Relaxed structures from a DFT study of these cases:
- a 2-atom Ta cluster on Si(111), with one H on each top Si atom
- a single Ta adatom on Si(111), with one H on each top Si atom
- a 3-atom Ta cluster on Si(111), with one H on each top Si atom

They can include metastable forms and reference structures, such as a clean host or a free molecule. Learned potentials proposed many of the starting structures, and made any amorphous part.

A slab (H18Si54Ta3, net moment 0.5 μB), relaxed in PBEsol with the first 27 atoms held:
75
Lattice="11.531 0 0 -5.7655 9.9861 0 0 0 28.5" pbc="T T F"
H 1.922 1.11 2
H 5.766 1.11 2
H 9.609 1.11 2
H 0 4.438 2
H 3.844 4.438 2
H 7.687 4.438 2
H -1.922 7.767 2
H 1.922 7.767 2
H 5.766 7.767 2
Si 1.922 1.11 3.496
Si 5.766 1.11 3.496
Si 9.609 1.11 3.496
Si 0 4.438 3.496
Si 3.844 4.438 3.496
Si 7.687 4.438 3.496
Si -1.922 7.767 3.496
Si 1.922 7.767 3.496
Si 5.766 7.767 3.496
Si 0 0 4.28
Si 3.844 0 4.28
Si 7.687 0 4.28
Si -1.922 3.329 4.28
Si 1.922 3.329 4.28
Si 5.766 3.329 4.28
Si -3.844 6.657 4.28
Si 0 6.657 4.28
Si 3.844 6.657 4.28
Si -1.924 3.346 6.604
Si 1.959 3.328 6.628
Si 5.71 3.33 6.629
Si 3.847 6.643 6.601
Si -3.858 6.697 6.641
Si 0.016 6.683 6.638
Si 1.909 9.946 6.622
Si 5.781 9.953 6.622
Si 3.832 0.011 6.654
Si 0.001 2.216 7.285
Si 7.673 2.217 7.256
Si -1.925 5.563 7.358
Si 1.932 5.551 7.393
Si 5.766 5.55 7.397
Si 3.847 8.852 7.373
Si 3.833 2.201 7.532
Si -3.834 8.899 7.517
Si -0.022 8.892 7.481
Si 0.126 2.16 9.578
Si 7.66 2.212 9.553
Si -1.912 5.567 9.689
Si 1.966 5.569 9.733
Si 5.753 5.562 9.738
Si 3.853 8.823 9.704
Si 3.734 2.192 9.933
Si -0.002 8.9 9.866
Si -3.87 9.016 9.906
Si 9.628 1.065 10.34
Si 0.079 4.407 10.464
Si 7.643 4.424 10.494
Si 1.934 7.77 10.538
Si 5.777 7.771 10.537
Si 5.817 1.188 10.554
Si 3.856 4.45 10.551
Si -1.956 7.764 10.57
Si 1.787 1.2 10.955
Ta -0.562 2.456 12.047
H 2.008 7.75 12.042
H 5.669 7.735 12.039
H 6.253 1.379 12.055
Ta 8.275 2.443 12.105
Ta -1.885 4.646 12.133
H 3.846 4.56 12.053
H -1.919 7.549 12.084
H 9.659 1.691 13.217
H -0.601 3.886 13.368
H 8.382 3.908 13.367
H 7.624 1.969 13.697

A slab (H18Si54Ta3, net moment 0.5 μB), relaxed in rev-vdW-DF2 with the first 27 atoms held:
75
Lattice="11.531 0 0 -5.7655 9.9861 0 0 0 28.5" pbc="T T F"
H 1.922 1.11 2
H 5.766 1.11 2
H 9.609 1.11 2
H 0 4.438 2
H 3.844 4.438 2
H 7.687 4.438 2
H -1.922 7.767 2
H 1.922 7.767 2
H 5.766 7.767 2
Si 1.922 1.11 3.496
Si 5.766 1.11 3.496
Si 9.609 1.11 3.496
Si 0 4.438 3.496
Si 3.844 4.438 3.496
Si 7.687 4.438 3.496
Si -1.922 7.767 3.496
Si 1.922 7.767 3.496
Si 5.766 7.767 3.496
Si 0 0 4.28
Si 3.844 0 4.28
Si 7.687 0 4.28
Si -1.922 3.329 4.28
Si 1.922 3.329 4.28
Si 5.766 3.329 4.28
Si -3.844 6.657 4.28
Si 0 6.657 4.28
Si 3.844 6.657 4.28
Si -1.928 3.341 6.62
Si 1.951 3.33 6.635
Si 5.719 3.329 6.642
Si 3.851 6.647 6.613
Si 0.015 6.676 6.646
Si 1.913 9.955 6.635
Si 5.778 9.957 6.631
Si 3.831 0.009 6.661
Si -3.857 6.692 6.652
Si -0.001 2.215 7.322
Si 7.674 2.218 7.32
Si 5.768 5.549 7.425
Si -1.926 5.559 7.387
Si 1.937 5.553 7.413
Si 3.847 8.855 7.402
Si 3.83 2.205 7.533
Si -3.838 8.898 7.527
Si -0.018 8.887 7.482
Si 0.125 2.16 9.628
Si 7.66 2.213 9.641
Si -1.916 5.56 9.731
Si 3.853 8.833 9.745
Si 1.972 5.572 9.761
Si 5.761 5.559 9.778
Si 3.729 2.196 9.936
Si -0.003 8.887 9.867
Si -3.873 9.009 9.925
Si 9.632 1.066 10.429
Si 0.084 4.415 10.497
Si 5.78 1.161 10.577
Si 3.859 4.448 10.59
Si 7.644 4.432 10.585
Si -1.954 7.77 10.597
Si 1.932 7.772 10.577
Si 5.774 7.769 10.582
Si 1.811 1.19 10.993
H 6.103 1.292 12.081
Ta -0.529 2.47 12.134
H 3.844 4.546 12.091
H -1.909 7.602 12.113
H 5.677 7.734 12.084
H 1.989 7.755 12.08
Ta 8.315 2.464 12.226
Ta -1.853 4.67 12.223
H 9.729 1.693 13.334
H -0.532 3.925 13.449
H 8.436 3.962 13.489
H 7.66 1.987 13.821
